Relaxed surfaces of MoN (Pnma)

Miller indices refer to the conventional cell with roughly a = 5.6 Å, b = 2.9 Å, c = 5.0 Å. A slab's termination, or an adsorbate's site, needn't be the most stable one. Unless it was free, the lattice is the bulk crystal's, which may come from another functional.

A (001) slab (8 Mo and 8 N atoms), relaxed in r2SCAN:
16
Lattice="2.8544 0 0 0 5.617 0 0 0 23.7918" pbc="T T F"
N 0.714 4.212 7.545
Mo 2.141 2.889 8.33
Mo 2.141 5.535 8.329
N 0.714 1.404 8.76
N 2.141 4.212 9.914
Mo 0.714 0.028 10.585
Mo 0.714 2.78 10.585
N 2.141 1.404 11.499
N 0.714 4.213 12.293
Mo 2.141 2.837 13.207
Mo 2.141 5.589 13.206
N 0.714 1.405 13.878
N 2.141 4.213 15.032
Mo 0.714 0.082 15.463
Mo 0.714 2.728 15.462
N 2.141 1.405 16.246

A (001) slab with CO added as an adsorbate (1 C, 24 Mo, 24 N and 1 O atoms), relaxed in r2SCAN with the first 24 atoms held:
50
Lattice="2.8544 5.617 0 -5.7088 5.617 0 0 0 23.7918" pbc="T T F"
N -2.141 4.212 6.295
N 0.714 4.212 6.295
N -2.141 9.829 6.295
Mo -0.714 2.889 7.08
Mo -3.568 5.535 7.079
Mo -0.714 5.535 7.079
Mo 2.141 5.535 7.079
Mo -3.568 8.506 7.08
Mo -0.714 8.506 7.08
N 0.714 1.404 7.51
N -2.141 7.021 7.51
N 0.714 7.021 7.51
N -3.568 4.212 8.664
N -0.714 4.212 8.664
N 2.141 4.212 8.664
Mo -2.141 2.78 9.335
Mo 0.714 2.78 9.335
Mo -4.995 5.645 9.335
Mo -2.141 5.645 9.335
Mo 0.714 5.645 9.335
Mo -2.141 8.397 9.335
N -0.714 1.404 10.249
N -3.568 7.021 10.249
N -0.714 7.021 10.249
N -2.135 4.216 11.047
N -2.148 9.829 11.031
N 0.706 4.203 11.052
Mo -3.576 5.608 11.94
Mo 2.136 5.605 11.931
Mo -0.723 8.463 11.94
Mo -0.71 2.836 11.966
Mo -0.713 5.589 11.968
Mo -3.565 8.45 11.967
N -2.14 7.012 12.639
N 0.709 7.029 12.644
N 0.707 1.396 12.661
N -3.545 4.227 13.667
N 2.117 4.211 13.654
N -0.711 4.224 13.803
Mo -2.156 2.743 14.199
Mo 0.729 2.697 14.21
Mo -2.152 5.744 14.231
Mo 0.737 5.717 14.217
Mo -2.133 8.407 14.206
Mo -5.016 5.619 14.509
N -0.744 1.478 15.026
N -0.715 7.037 14.991
N -3.542 7.102 15.017
C -2.165 10.411 16.311
O -2.158 10.013 17.398
